Relaxed structures: P4/nmm ZrSiSe(001) on I-42m Cu2CdSiTe4(110)

8 cells of ZrSiSe(001) on 2 of Cu2CdSiTe4(110), with [010] along [1-11]; the film is strained by +2.4% and −4.4% in the plane and +1.7% along its normal. The learned potential PET-MAD placed the film on the substrate, for up to three pairs of terminations. DFT then relaxed up to 6 Å on each side of the interface, with the rest of the substrate held and the rest of the film rigid, and the same atoms of each slab alone.

The interface (12 Cd, 24 Cu, 32 Se, 44 Si, 48 Te and 32 Zr atoms), relaxed in r2SCAN+rVV10:
192
Lattice="7.3118 0 0 2.9308 13.9519 0 0 0 57.6" pbc="T T F"
Te 6.522 0.989 7.107
Te 4.332 7.965 7.107
Cu 4.304 0.522 7.922
Cu 2.113 7.498 7.922
Te 5.471 4.468 9.05
Te 3.28 11.444 9.05
Si 7.299 0.007 9.222
Si 5.109 6.983 9.222
Te 2.47 0.711 9.503
Te 7.591 7.687 9.503
Cd 3.101 3.408 9.924
Cd 8.223 10.384 9.924
Te 6.119 0.952 11.306
Te 3.928 7.928 11.306
Cu 6.066 3.551 11.377
Cu 3.876 10.527 11.377
Cu 1.588 6.955 11.589
Cu 6.71 13.931 11.589
Te 1.244 4.426 11.727
Te 6.366 11.402 11.727
Cd 0 0 13.684
Te 2.667 0.945 13.684
Si 2.561 3.488 13.684
Te 5.019 4.148 13.684
Cd 5.121 6.976 13.684
Te 7.789 7.921 13.684
Si 7.682 10.464 13.684
Te 2.829 11.124 13.684
Te 1.278 4.43 15.671
Te 6.399 11.405 15.671
Cu 3.656 0 15.848
Cu 6.216 3.488 15.848
Cu 1.465 6.976 15.848
Cu 4.026 10.464 15.848
Te 6.029 0.942 16.024
Te 3.839 7.918 16.024
Si 0 0 18.011
Te 2.458 0.66 18.011
Cd 2.561 3.488 18.011
Te 5.228 4.433 18.011
Si 5.121 6.976 18.011
Te 7.58 7.636 18.011
Cd 7.682 10.464 18.011
Te 3.037 11.409 18.011
Te 6.029 0.942 19.998
Te 3.839 7.918 19.998
Cu 3.656 0 20.175
Cu 6.216 3.488 20.175
Cu 1.465 6.976 20.175
Cu 4.026 10.464 20.175
Te 1.278 4.429 20.351
Te 6.399 11.405 20.351
Cd 0 0 22.338
Te 2.667 0.945 22.338
Si 2.561 3.488 22.338
Te 5.019 4.148 22.338
Cd 5.121 6.976 22.338
Te 7.789 7.921 22.338
Si 7.682 10.464 22.338
Te 2.829 11.124 22.338
Te 1.278 4.429 24.325
Te 6.399 11.405 24.325
Cu 3.656 0 24.502
Cu 6.216 3.488 24.502
Cu 1.465 6.976 24.502
Cu 4.026 10.464 24.502
Te 6.029 0.942 24.678
Te 3.839 7.918 24.678
Si 0 0 26.665
Te 2.458 0.66 26.665
Cd 2.561 3.488 26.665
Te 5.228 4.433 26.665
Si 5.121 6.976 26.665
Te 7.58 7.636 26.665
Cd 7.682 10.464 26.665
Te 3.037 11.409 26.665
Te 3.813 7.931 28.635
Te 6.008 0.935 28.664
Cu 4.125 10.49 28.832
Cu 6.16 3.513 28.883
Te 1.217 4.481 28.854
Cu 3.53 0.076 28.958
Cu 8.643 7.068 28.968
Te 6.508 11.441 28.979
Cd 5.585 6.846 30.498
Cd 3.414 13.741 30.469
Si 2.377 3.502 30.86
Te 4.891 4.185 31.028
Si 7.796 10.511 30.978
Te 3.033 11.056 31.1
Te 2.804 1.03 31.251
Te 7.96 7.984 31.297
Te 1.13 4.779 32.566
Te 6.783 11.884 32.767
Cu 4.605 10.661 33.017
Cu 6.216 3.786 33.134
Se 5.644 2.845 35.211
Se 5.454 6.328 35.188
Se 5.178 9.794 35.195
Se 8.919 9.8 35.205
Se 8.785 13.358 35.239
Se 2.02 2.812 35.264
Se 1.804 6.374 35.316
Se 5.064 13.332 35.252
Zr 7.012 11.573 36.287
Zr 0.266 1.111 36.402
Zr 3.895 1.096 36.386
Zr 3.711 4.602 36.378
Zr 7.38 4.593 36.362
Zr 3.512 8.078 36.412
Zr 7.189 8.073 36.372
Zr 3.325 11.57 36.361
Si 2.074 1.103 38.533
Si 5.723 1.107 38.526
Si 3.811 2.846 38.54
Si 7.461 2.853 38.544
Si 1.888 4.593 38.522
Si 5.545 4.593 38.52
Si 3.626 6.337 38.548
Si 7.275 6.34 38.536
Si 5.36 8.084 38.521
Si 9.004 8.086 38.532
Si 3.435 9.831 38.546
Si 7.088 9.833 38.516
Si 5.178 11.566 38.504
Si 8.825 11.571 38.508
Si 3.26 13.311 38.543
Si 6.92 13.301 38.523
Zr 1.975 2.85 40.7
Zr 5.631 2.85 40.7
Zr 1.794 6.338 40.7
Zr 5.45 6.338 40.7
Zr 5.269 9.826 40.7
Zr 8.925 9.826 40.7
Zr 5.087 13.314 40.7
Zr 8.743 13.314 40.7
Se 0.238 1.106 41.765
Se 3.894 1.106 41.765
Se 3.712 4.594 41.765
Se 7.368 4.594 41.765
Se 3.531 8.082 41.765
Se 7.187 8.082 41.765
Se 3.35 11.57 41.765
Se 7.006 11.57 41.765
Se 1.974 2.847 43.986
Se 5.63 2.847 43.986
Se 1.793 6.335 43.986
Se 5.449 6.335 43.986
Se 5.267 9.823 43.986
Se 8.923 9.823 43.986
Se 5.086 13.311 43.986
Se 8.742 13.311 43.986
Zr 0.237 1.103 45.053
Zr 3.893 1.103 45.053
Zr 3.712 4.591 45.053
Zr 7.367 4.591 45.053
Zr 3.53 8.079 45.053
Zr 7.186 8.079 45.053
Zr 3.349 11.567 45.053
Zr 7.005 11.567 45.053
Si 2.063 1.103 47.199
Si 5.718 1.103 47.199
Si 3.8 2.846 47.221
Si 7.456 2.846 47.221
Si 1.881 4.591 47.199
Si 5.537 4.591 47.199
Si 3.619 6.334 47.221
Si 7.274 6.334 47.221
Si 1.7 8.079 47.199
Si 5.356 8.079 47.199
Si 3.437 9.822 47.221
Si 7.093 9.822 47.221
Si 5.175 11.567 47.199
Si 8.831 11.567 47.199
Si 3.256 13.31 47.221
Si 6.912 13.31 47.221
Zr 1.974 2.848 49.36
Zr 5.629 2.848 49.36
Zr 1.792 6.336 49.36
Zr 5.448 6.336 49.36
Zr 5.267 9.824 49.36
Zr 8.923 9.824 49.36
Zr 5.086 13.312 49.36
Zr 8.742 13.312 49.36
Se 0.236 1.104 50.518
Se 3.892 1.104 50.518
Se 3.71 4.592 50.518
Se 7.366 4.592 50.518
Se 3.529 8.08 50.518
Se 7.185 8.08 50.518
Se 3.348 11.568 50.518
Se 7.004 11.568 50.518

The strained slab of P4/nmm ZrSiSe(001) alone (32 Se, 32 Si and 32 Zr atoms), relaxed in r2SCAN+rVV10:
96
Lattice="7.3118 0 0 2.9308 13.9519 0 0 0 28.8" pbc="T T F"
Se 1.974 2.854 6.747
Se 5.63 2.854 6.747
Se 1.793 6.342 6.747
Se 5.449 6.342 6.747
Se 5.268 9.83 6.748
Se 8.923 9.83 6.748
Se 5.086 13.318 6.748
Se 8.742 13.318 6.748
Zr 0.237 1.11 7.894
Zr 3.893 1.11 7.894
Zr 3.711 4.598 7.894
Zr 7.367 4.598 7.894
Zr 3.53 8.086 7.894
Zr 7.186 8.086 7.894
Zr 3.349 11.574 7.894
Zr 7.005 11.574 7.894
Si 2.065 1.11 10.048
Si 5.721 1.11 10.048
Si 1.884 4.597 10.048
Si 5.539 4.597 10.048
Si 1.702 8.085 10.048
Si 5.358 8.085 10.048
Si 5.177 11.573 10.048
Si 8.833 11.573 10.048
Si 3.802 2.854 10.061
Si 7.458 2.854 10.062
Si 3.621 6.342 10.061
Si 7.277 6.342 10.061
Si 3.44 9.83 10.062
Si 7.095 9.83 10.062
Si 3.258 13.318 10.062
Si 6.914 13.318 10.062
Zr 1.975 2.853 12.224
Zr 5.63 2.853 12.224
Zr 1.793 6.341 12.224
Zr 5.449 6.341 12.224
Zr 5.268 9.829 12.224
Zr 8.924 9.829 12.224
Zr 5.087 13.317 12.224
Zr 8.743 13.317 12.224
Se 0.237 1.11 13.289
Se 3.893 1.11 13.289
Se 3.712 4.598 13.289
Se 7.368 4.598 13.289
Se 3.531 8.085 13.289
Se 7.186 8.085 13.289
Se 3.349 11.573 13.289
Se 7.005 11.573 13.289
Se 1.973 2.85 15.51
Se 5.629 2.85 15.51
Se 1.792 6.338 15.51
Se 5.448 6.338 15.51
Se 5.267 9.826 15.51
Se 8.922 9.826 15.51
Se 5.085 13.314 15.51
Se 8.741 13.314 15.51
Zr 0.236 1.106 16.576
Zr 3.892 1.106 16.576
Zr 3.711 4.594 16.576
Zr 7.367 4.594 16.576
Zr 3.53 8.082 16.576
Zr 7.185 8.082 16.576
Zr 3.348 11.57 16.576
Zr 7.004 11.57 16.576
Si 2.062 1.107 18.722
Si 5.718 1.107 18.722
Si 3.799 2.849 18.744
Si 7.455 2.849 18.744
Si 1.881 4.595 18.722
Si 5.537 4.595 18.722
Si 3.618 6.337 18.744
Si 7.274 6.337 18.744
Si 1.699 8.082 18.722
Si 5.355 8.082 18.722
Si 3.437 9.825 18.744
Si 7.093 9.825 18.744
Si 5.174 11.57 18.722
Si 8.83 11.57 18.722
Si 3.255 13.313 18.744
Si 6.911 13.313 18.744
Zr 1.973 2.851 20.884
Zr 5.629 2.851 20.884
Zr 1.792 6.339 20.884
Zr 5.447 6.339 20.884
Zr 5.266 9.827 20.884
Zr 8.922 9.827 20.884
Zr 5.085 13.315 20.884
Zr 8.741 13.315 20.884
Se 0.235 1.107 22.041
Se 3.891 1.107 22.041
Se 3.71 4.595 22.041
Se 7.366 4.595 22.041
Se 3.529 8.083 22.041
Se 7.184 8.083 22.041
Se 3.347 11.571 22.041
Se 7.003 11.571 22.041
